Relaxed crystal structures

PrRu2SiC (Cmcm), relaxed in r2SCAN:
{"group": "Cmcm", "cell": {"a": 3.958, "b": 11.073, "c": 7.19}, "sites": [["Pr", "4c", 0, 0.4487, 0.25], ["Ru", "8f", 0, 0.1648, 0.0589], ["Si", "4c", 0, 0.728, 0.25], ["C", "4a", 0, 0, 0]]}
